Relaxed structures from a DFT study of an adatom of In on free-standing monolayer 2H-MoSe2

They can include metastable forms and reference structures, such as a clean host or a free molecule. Learned potentials proposed many of the starting structures, and made any amorphous part.

A slab (InMo36Se72, net moment 1 μB), relaxed in rev-vdW-DF2:
109
Lattice="19.8217 0 0 -9.9108 17.1661 0 0 0 19" pbc="T T F"
Se 9.911 1.909 6.644
Se 16.512 1.911 6.65
Se 8.259 4.769 6.643
Se 11.562 4.769 6.643
Se -3.303 7.631 6.649
Se 0 7.631 6.648
Se 3.303 7.631 6.649
Se 6.608 7.629 6.644
Se 9.911 7.629 6.643
Se 13.213 7.629 6.644
Se -4.954 10.491 6.649
Se -1.652 10.491 6.647
Se 1.651 10.491 6.647
Se 4.954 10.491 6.649
Se -3.304 13.351 6.648
Se 0 13.352 6.647
Se 3.303 13.351 6.648
Se -1.651 16.212 6.649
Se 1.651 16.212 6.649
Se 0 1.907 6.672
Se 3.309 1.911 6.65
Se 6.608 1.909 6.651
Se 13.213 1.909 6.651
Se -1.653 4.766 6.658
Se 1.652 4.766 6.658
Se 4.957 4.769 6.651
Se 14.865 4.769 6.651
Se 8.26 10.489 6.651
Se 11.562 10.489 6.652
Se 9.911 13.346 6.651
Se -6.611 13.353 6.659
Se 6.61 13.352 6.659
Se -8.26 16.214 6.672
Se -4.957 16.215 6.659
Se 4.957 16.215 6.658
Se 8.259 16.214 6.672
Mo 0 0.002 8.341
Mo 3.314 0.025 8.332
Mo 6.612 0.001 8.323
Mo 9.911 0.005 8.319
Mo 13.209 0.001 8.323
Mo 16.506 0.025 8.332
Mo 1.676 2.858 8.332
Mo 4.957 2.863 8.327
Mo 8.264 2.864 8.318
Mo 11.557 2.864 8.318
Mo 14.864 2.863 8.327
Mo 18.144 2.858 8.332
Mo -3.307 5.726 8.323
Mo 0 5.73 8.327
Mo 3.307 5.726 8.323
Mo 6.612 5.726 8.318
Mo 9.911 5.722 8.316
Mo 13.21 5.726 8.318
Mo -1.649 8.585 8.321
Mo 1.649 8.585 8.321
Mo 4.959 8.581 8.319
Mo 8.259 8.578 8.319
Mo 11.563 8.578 8.319
Mo 14.862 8.581 8.319
Mo -6.605 11.44 8.324
Mo -3.302 11.446 8.321
Mo 0 11.445 8.32
Mo 3.301 11.446 8.321
Mo 6.605 11.439 8.323
Mo 9.911 11.443 8.327
Mo -4.949 14.302 8.327
Mo -1.653 14.303 8.321
Mo 1.652 14.302 8.321
Mo 4.949 14.302 8.327
Mo 8.274 14.284 8.332
Mo 11.547 14.285 8.333
Se 0 1.933 10.002
Se 3.324 1.92 10.014
Se 6.617 1.911 9.993
Se 9.911 1.91 9.993
Se 13.204 1.911 9.993
Se 16.497 1.92 10.014
Se -1.658 4.778 9.995
Se 1.657 4.778 9.995
Se 4.963 4.776 9.994
Se 8.262 4.771 9.991
Se 11.56 4.771 9.991
Se 14.859 4.776 9.993
Se -3.305 7.634 9.992
Se 0 7.636 9.997
Se 3.305 7.634 9.992
Se 6.609 7.629 9.993
Se 9.911 7.626 9.991
Se 13.212 7.629 9.993
Se -4.952 10.487 9.993
Se -1.651 10.491 9.994
Se 1.65 10.491 9.993
Se 4.952 10.487 9.992
Se 8.256 10.481 9.994
Se 11.565 10.481 9.994
Se -6.603 13.342 9.996
Se -3.298 13.349 9.998
Se 3.298 13.348 9.997
Se 6.602 13.342 9.995
Se 9.911 13.328 10.015
Se 0 13.35 9.994
Se -8.237 16.201 10.004
Se -4.944 16.214 9.996
Se -1.647 16.212 9.993
Se 1.647 16.212 9.993
Se 4.944 16.213 9.996
Se 8.236 16.201 10.003
In -0.003 0.004 12.357

A slab (InMo36Se72, charge -1), relaxed in rev-vdW-DF2:
109
Lattice="19.8217 0 0 -9.9108 17.1661 0 0 0 19" pbc="T T F"
Se 0.001 1.92 6.592
Se 3.281 1.917 6.7
Se 6.603 1.909 6.686
Se 9.911 1.909 6.682
Se 13.219 1.909 6.686
Se 16.541 1.917 6.701
Se -1.649 4.75 6.704
Se 1.649 4.751 6.703
Se 4.955 4.772 6.685
Se 8.258 4.772 6.684
Se 11.564 4.772 6.684
Se 14.866 4.772 6.686
Se -3.298 7.627 6.69
Se 0 7.62 6.688
Se 3.298 7.626 6.691
Se 6.607 7.63 6.686
Se 9.911 7.632 6.684
Se 13.215 7.631 6.686
Se -4.956 10.492 6.688
Se -1.652 10.491 6.689
Se 1.652 10.491 6.689
Se 4.956 10.492 6.689
Se 8.26 10.492 6.689
Se 11.562 10.492 6.689
Se 9.91 13.342 6.669
Se -6.618 13.36 6.693
Se -3.305 13.353 6.689
Se 0 13.352 6.684
Se 3.305 13.352 6.689
Se 6.617 13.36 6.694
Se -8.273 16.226 6.713
Se -4.96 16.221 6.686
Se -1.651 16.212 6.684
Se 1.651 16.212 6.684
Se 4.961 16.221 6.687
Se 8.272 16.226 6.712
Mo 3.32 0.016 8.365
Mo 6.609 0 8.358
Mo 9.911 0.003 8.356
Mo 13.212 0 8.359
Mo 16.502 0.016 8.366
Mo -0.001 0.133 8.367
Mo -1.576 2.812 8.369
Mo 1.578 2.815 8.37
Mo 4.959 2.874 8.361
Mo 8.261 2.862 8.356
Mo 11.561 2.862 8.356
Mo 14.862 2.874 8.361
Mo 0 5.721 8.367
Mo 3.316 5.72 8.363
Mo 6.607 5.724 8.358
Mo 9.911 5.725 8.357
Mo 13.214 5.724 8.358
Mo 16.505 5.722 8.363
Mo -4.955 8.584 8.361
Mo -1.645 8.582 8.362
Mo 1.645 8.582 8.363
Mo 4.955 8.583 8.361
Mo 8.26 8.581 8.359
Mo 11.562 8.581 8.359
Mo -6.606 11.446 8.362
Mo -3.305 11.445 8.361
Mo 0 11.449 8.36
Mo 3.304 11.444 8.361
Mo 6.607 11.446 8.362
Mo 9.911 11.447 8.364
Mo -4.954 14.315 8.362
Mo -1.649 14.304 8.359
Mo 1.649 14.304 8.359
Mo 4.954 14.314 8.362
Mo 8.295 14.272 8.362
Mo 11.526 14.272 8.361
Se 3.3 1.918 10.043
Se 6.609 1.909 10.031
Se 9.911 1.909 10.028
Se 13.212 1.909 10.031
Se 16.522 1.918 10.043
Se -1.65 4.757 10.034
Se 1.649 4.758 10.035
Se 4.96 4.773 10.037
Se 8.26 4.771 10.03
Se 11.562 4.771 10.03
Se 14.861 4.773 10.036
Se -3.3 7.629 10.034
Se 0 7.624 10.04
Se 3.3 7.628 10.034
Se 6.609 7.629 10.032
Se 9.911 7.629 10.032
Se 13.213 7.629 10.032
Se -4.955 10.491 10.033
Se -1.651 10.493 10.033
Se 1.651 10.493 10.034
Se 4.956 10.491 10.033
Se 8.259 10.487 10.034
Se 11.563 10.487 10.034
Se -6.615 13.356 10.031
Se -3.302 13.352 10.033
Se 0 13.353 10.035
Se 3.301 13.352 10.033
Se 6.614 13.356 10.031
Se -8.253 16.223 10.022
Se -4.948 16.22 10.036
Se -1.647 16.214 10.031
Se 1.647 16.214 10.031
Se 4.948 16.221 10.036
Se 8.252 16.223 10.023
Se 9.911 13.339 10.065
Se 0.001 1.904 10.163
In 9.911 16.819 12.408
